Relaxed point defects in Mo2SeTe3 (R3m)

Each is one defect in a periodic cell, named by the atoms that it adds and removes. Nearby atoms may have rearranged, and its site needn't be the most stable one. Unless it was free, the lattice is the bulk crystal's, which may come from another functional.

One Se vacancy (Mo64Se31Te96, charge -2), loosely relaxed in r2SCAN+rVV10:
191
Lattice="-13.9311 0 0 -6.9655 -12.0647 0 -6.9655 4.0216 27.8994" pbc="T T T"
Mo -17.406 -12.05 0.035
Mo -19.141 -9.045 0.033
Mo -15.655 -8.975 0.013
Mo -8.713 -9.049 0.022
Mo -17.407 -6.031 0.005
Mo -10.438 -6.046 0.039
Mo -6.97 -6.029 0.024
Mo -12.204 -3.038 0.03
Mo -8.704 -3.026 0.027
Mo -5.234 -3.02 0.022
Mo -1.775 -3.033 0.028
Mo -13.931 -0.007 0.032
Mo -6.952 0.001 0.016
Mo -3.504 -0.024 0.022
Se -19.148 -11.056 1.633
Se -8.723 -11.062 1.616
Se -15.624 -10.982 1.607
Se -12.22 -11.025 1.613
Se -10.519 -8.077 1.59
Se -17.357 -8.013 1.63
Se -6.966 -8.036 1.626
Se -15.694 -5.077 1.636
Se -12.264 -5.105 1.583
Se -8.708 -5.03 1.629
Se -5.222 -5.035 1.614
Se -13.942 -2.032 1.623
Se -10.446 -2.018 1.626
Se -6.972 -2.004 1.619
Se -3.502 -2.022 1.634
Te -20.897 -10.054 4.905
Te -17.411 -10.052 4.904
Te -10.447 -10.055 4.906
Te -13.929 -10.045 4.899
Te -19.154 -7.037 4.905
Te -15.663 -7.04 4.901
Te -12.197 -7.042 4.899
Te -8.71 -7.039 4.902
Te -17.413 -4.021 4.907
Te -13.932 -4.022 4.905
Te -10.451 -4.024 4.901
Te -6.965 -4.021 4.902
Te -15.672 -1.005 4.905
Te -12.191 -1.005 4.904
Te -8.705 -1.003 4.902
Te -5.223 -1.004 4.905
Mo -19.154 -11.058 6.727
Mo -15.668 -11.057 6.725
Mo -12.192 -11.057 6.727
Mo -8.706 -11.06 6.73
Mo -17.409 -8.04 6.726
Mo -13.93 -8.043 6.736
Mo -10.451 -8.042 6.726
Mo -6.966 -8.043 6.726
Mo -15.672 -5.03 6.727
Mo -12.19 -5.03 6.725
Mo -8.706 -5.026 6.725
Mo -5.226 -5.026 6.729
Mo -13.931 -2.01 6.729
Mo -10.448 -2.011 6.724
Mo -6.966 -2.012 6.727
Mo -3.481 -2.01 6.73
Te -20.895 -10.052 8.544
Te -17.411 -10.052 8.541
Te -13.931 -10.055 8.547
Te -10.449 -10.052 8.543
Te -19.154 -7.038 8.542
Te -15.673 -7.036 8.547
Te -12.187 -7.036 8.547
Te -8.708 -7.036 8.541
Te -17.413 -4.022 8.544
Te -13.93 -4.023 8.543
Te -10.448 -4.021 8.54
Te -6.967 -4.021 8.544
Te -15.672 -1.005 8.546
Te -12.187 -1.005 8.542
Te -8.707 -1.004 8.54
Te -5.225 -1.004 8.543
Te -22.638 -9.049 12.134
Te -19.155 -9.048 12.134
Te -15.673 -9.048 12.134
Te -12.19 -9.048 12.134
Te -20.897 -6.032 12.134
Te -17.414 -6.032 12.134
Te -13.931 -6.032 12.134
Te -10.448 -6.032 12.135
Te -19.155 -3.016 12.134
Te -15.673 -3.016 12.134
Te -12.19 -3.016 12.134
Te -8.707 -3.016 12.134
Te -17.414 0 12.134
Te -13.931 0 12.134
Te -10.448 0 12.134
Te -6.966 0 12.135
Mo -22.638 -7.038 13.955
Mo -19.155 -7.038 13.955
Mo -15.672 -7.038 13.956
Mo -12.19 -7.038 13.956
Mo -20.897 -4.022 13.955
Mo -17.414 -4.022 13.955
Mo -13.931 -4.022 13.955
Mo -10.448 -4.021 13.955
Mo -19.155 -1.006 13.955
Mo -15.672 -1.005 13.955
Mo -12.19 -1.005 13.955
Mo -8.707 -1.006 13.955
Mo -17.413 2.011 13.955
Mo -13.931 2.011 13.955
Mo -10.448 2.011 13.956
Mo -6.965 2.011 13.956
Te -22.637 -9.049 15.774
Te -19.155 -9.049 15.774
Te -15.672 -9.049 15.775
Te -12.189 -9.049 15.774
Te -20.896 -6.032 15.774
Te -17.414 -6.032 15.774
Te -13.931 -6.032 15.774
Te -10.448 -6.032 15.774
Te -19.155 -3.016 15.774
Te -15.672 -3.016 15.774
Te -12.189 -3.016 15.774
Te -8.706 -3.016 15.774
Te -17.413 0 15.774
Te -13.93 0 15.774
Te -10.448 0 15.774
Te -6.965 0 15.774
Te -24.383 -8.044 19.342
Te -20.901 -8.043 19.344
Te -17.418 -8.043 19.343
Te -13.933 -8.044 19.339
Te -22.641 -5.027 19.345
Te -19.16 -5.027 19.346
Te -15.677 -5.028 19.343
Te -12.193 -5.028 19.342
Te -20.901 -2.013 19.345
Te -17.42 -2.013 19.346
Te -13.937 -2.012 19.344
Te -10.452 -2.012 19.344
Te -19.16 1.003 19.343
Te -15.677 1.004 19.343
Te -12.195 1.005 19.344
Te -8.711 1.003 19.342
Mo -24.381 -6.034 21.162
Mo -20.9 -6.033 21.164
Mo -17.417 -6.034 21.162
Mo -13.934 -6.036 21.159
Mo -22.641 -3.018 21.163
Mo -19.16 -3.018 21.165
Mo -15.676 -3.019 21.163
Mo -12.194 -3.019 21.16
Mo -20.9 -0.003 21.162
Mo -17.418 -0.001 21.162
Mo -13.935 -0.002 21.162
Mo -10.452 -0.001 21.161
Mo -19.158 3.015 21.159
Mo -15.677 3.014 21.161
Mo -12.192 3.015 21.162
Mo -8.707 3.016 21.157
Te -24.383 -8.045 22.983
Te -20.901 -8.047 22.982
Te -17.411 -8.046 22.981
Te -13.932 -8.045 22.982
Te -22.639 -5.028 22.987
Te -19.157 -5.03 22.988
Te -15.673 -5.031 22.984
Te -12.193 -5.031 22.982
Te -20.9 -2.013 22.988
Te -17.416 -2.012 22.985
Te -13.934 -2.013 22.984
Te -10.453 -2.013 22.981
Te -19.158 1.005 22.984
Te -15.676 1.004 22.984
Te -12.193 1.004 22.983
Te -8.709 1.007 22.98
Se -19.142 -7.096 26.267
Se -26.113 -7.036 26.34
Se -22.637 -7.001 26.327
Se -15.673 -7.048 26.332
Se -24.369 -4.036 26.307
Se -20.868 -4.019 26.347
Se -17.392 -4.015 26.299
Se -13.925 -4.027 26.33
Se -22.671 -0.975 26.268
Se -19.171 -1.028 26.327
Se -15.679 -1.008 26.326
Se -12.201 -1.005 26.316
Se -20.906 1.999 26.338
Se -17.421 2.012 26.338
Se -13.941 2.005 26.319
Se -10.46 2 26.318
Mo -19.109 -5.128 27.802
Mo -21.029 -1.984 27.852
